Relaxed point defects in SnCa2O4 (Pbam)

Each is one defect in a periodic cell, named by the atoms that it adds and removes. Nearby atoms may have rearranged, and its site needn't be the most stable one. Unless it was free, the lattice is the bulk crystal's, which may come from another functional.

One O vacancy (Ca24O47Sn12), relaxed in r2SCAN:
83
Lattice="5.7441 -9.7145 0 0 19.4289 0 -5.7441 0 9.7991" pbc="T T T"
O 5.034 -7.793 0
O 3.638 -2.988 0
Sn 0 0.008 0
Sn 5.732 -0.007 0
O 4.908 1.87 0
Sn 2.822 4.654 0
O 3.59 6.568 0
O 0.763 7.832 0
O 2.092 12.685 0
Sn 2.859 14.568 0
O 0.751 17.552 0
O 4.161 -5.331 1.626
Ca 2.45 -1.777 1.625
O 4.428 -0.468 1.643
O 1.318 0.505 1.61
Ca -0.421 6.626 1.643
Ca 2.456 7.876 1.627
O 4.426 9.255 1.615
O 1.29 10.183 1.625
Ca 3.271 11.465 1.621
Ca 0.407 12.797 1.637
O 1.559 15.035 1.622
Ca -0.434 16.286 1.63
Ca 3.32 1.733 1.708
Ca 0.361 3.149 1.704
O 4.228 4.364 1.762
O 1.495 5.323 1.774
O 2.092 -6.745 3.249
O 0.771 -1.869 3.249
Sn 2.862 -4.86 3.255
O 3.641 -2.983 3.261
Sn -0.003 -0.001 3.257
O -0.779 1.874 3.257
O 2.093 2.959 3.275
Sn 2.869 4.852 3.294
O 3.648 6.736 3.291
O 0.78 7.842 3.276
Sn 0.008 9.703 3.277
O -0.776 11.569 3.284
O 1.557 -4.404 4.863
Ca -0.404 -3.104 4.9
Ca 2.471 -1.762 4.891
O -1.306 -0.465 4.888
O 1.308 0.466 4.887
Ca -2.471 1.763 4.875
Ca 0.404 3.094 4.917
O -1.574 4.375 4.862
O 1.557 5.31 4.936
Ca -0.404 6.61 4.899
Ca 2.471 7.952 4.908
O -1.306 9.249 4.911
O 1.308 10.18 4.912
Ca -2.471 11.477 4.924
Ca 0.404 12.808 4.882
O -1.574 14.09 4.937
O 0.78 -1.873 6.523
Sn 0.008 -0.011 6.522
O -0.776 1.854 6.515
O -3.651 2.959 6.524
Sn -2.875 4.852 6.505
O -2.096 6.736 6.508
Sn -0.003 9.713 6.542
O -0.779 11.588 6.542
O -3.652 12.683 6.55
Sn -2.883 14.569 6.545
O -2.103 16.446 6.538
O 0.771 7.845 6.55
O -1.516 4.364 8.037
O -4.249 5.323 8.025
Ca 0.361 -6.566 8.095
Ca -2.424 1.733 8.091
O -1.583 -5.331 8.173
Ca -0.421 -3.089 8.157
Ca -3.294 -1.777 8.174
O -1.316 -0.468 8.156
O -4.426 0.505 8.189
Ca 0.407 3.083 8.162
Ca -0.434 6.571 8.169
Ca -3.288 7.876 8.172
O -1.318 9.255 8.184
O -4.454 10.183 8.174
Ca -2.473 11.465 8.178
O -4.185 15.035 8.178
